Relaxed structures from a DFT study of Mo on Ni's site in NiSi (Pnma)

They can include metastable forms and reference structures, such as a clean host or a free molecule. Learned potentials proposed many of the starting structures, and made any amorphous part.

A periodic cell (MoNi47Si48), relaxed in PBEsol:
96
Lattice="0 0 -11.022 0 -10.0772 -5.511 -10.1986 0 -5.511" pbc="T T T"
Ni -10.151 -9.237 -21.017
Si -9.288 -9.244 -18.808
Si -9.297 -5.892 -18.824
Ni -7.694 -7.564 -18.257
Ni -5.149 -7.536 -17.569
Si -6.739 -9.227 -17.007
Si -6.757 -5.877 -17.006
Si -8.557 -7.55 -16.056
Si -3.476 -7.531 -16.059
Si -8.569 -4.22 -16.078
Si -8.569 -0.823 -16.078
Ni -10.136 -9.23 -15.505
Ni -5.045 -9.206 -15.527
Ni -10.151 -5.883 -15.506
Ni -5.06 -5.781 -15.479
Ni -10.138 -2.521 -15.506
Ni -7.644 -2.521 -14.855
Ni -7.598 -9.214 -14.813
Ni -2.488 -9.212 -14.823
Ni -7.605 -5.874 -14.799
Ni -2.483 -5.914 -14.784
Si -0.893 -7.565 -14.25
Si -6.003 -7.525 -14.271
Si -6.038 -4.163 -14.184
Si -6.038 -0.88 -14.183
Si -4.184 -9.199 -13.357
Si -9.297 -9.228 -13.313
Si -9.288 -5.876 -13.297
Si -4.18 -5.874 -13.271
Si -9.28 -2.521 -13.3
Si -4.182 -2.521 -13.307
Ni -7.694 -7.556 -12.746
Ni -2.589 -7.561 -12.743
Ni -7.706 -4.205 -12.711
Ni -2.599 -4.193 -12.726
Ni -7.706 -0.838 -12.711
Ni -2.599 -0.849 -12.726
Ni -5.149 -7.584 -12.058
Ni -0.041 -7.556 -12.055
Ni -0.065 -4.21 -12.062
Ni -5.143 -4.201 -12.005
Ni -5.143 -0.842 -12.005
Si -6.757 -9.243 -11.495
Si -1.614 -9.225 -11.504
Si -6.739 -5.893 -11.496
Si -1.641 -5.885 -11.501
Si -6.728 -2.521 -11.478
Si -1.64 -2.521 -11.479
Si -8.557 -7.571 -10.545
Si -3.476 -7.589 -10.548
Si -8.561 -4.201 -10.519
Si -3.454 -4.203 -10.515
Si -8.562 -0.842 -10.519
Si -3.454 -0.84 -10.515
Ni -5.06 -9.339 -9.968
Ni -10.136 -5.89 -9.994
Ni -5.045 -5.914 -10.016
Ni -10.158 -2.521 -9.992
Ni -5.052 -2.521 -9.945
Ni -7.605 -9.246 -9.288
Ni -2.483 -9.206 -9.273
Ni -7.598 -5.906 -9.302
Ni -2.488 -5.908 -9.312
Ni -7.595 -2.521 -9.284
Ni -2.521 -2.521 -9.265
Si -6.003 -7.595 -8.76
Si -6.008 -4.235 -8.762
Si -0.905 -4.204 -8.758
Si -6.008 -0.808 -8.762
Si -0.905 -0.839 -8.758
Si -0.893 -7.555 -8.739
Si -4.18 -9.246 -7.76
Si -4.184 -5.921 -7.845
Si -9.3 -2.521 -7.789
Si -4.203 -2.521 -7.698
Ni -7.73 -4.236 -7.277
Ni -2.582 -4.234 -7.255
Ni -7.73 -0.807 -7.277
Ni -2.582 -0.809 -7.255
Ni -2.589 -7.559 -7.232
Ni -5.145 -4.314 -6.617
Ni -5.145 -0.729 -6.617
Ni -0.041 -7.565 -6.544
Ni -0.036 -4.201 -6.545
Ni -0.036 -0.842 -6.545
Si -6.821 -2.522 -6.117
Si -1.641 -9.236 -5.99
Si -1.614 -5.896 -5.993
Si -1.627 -2.522 -6.032
Si -3.364 -4.287 -5.067
Si -3.364 -0.756 -5.067
Mo -4.989 -2.522 -4.643
Ni -2.425 -2.521 -3.82
Si -0.915 -4.21 -3.238
Si -0.915 -0.833 -3.238
Ni -0.065 -0.833 -1.04
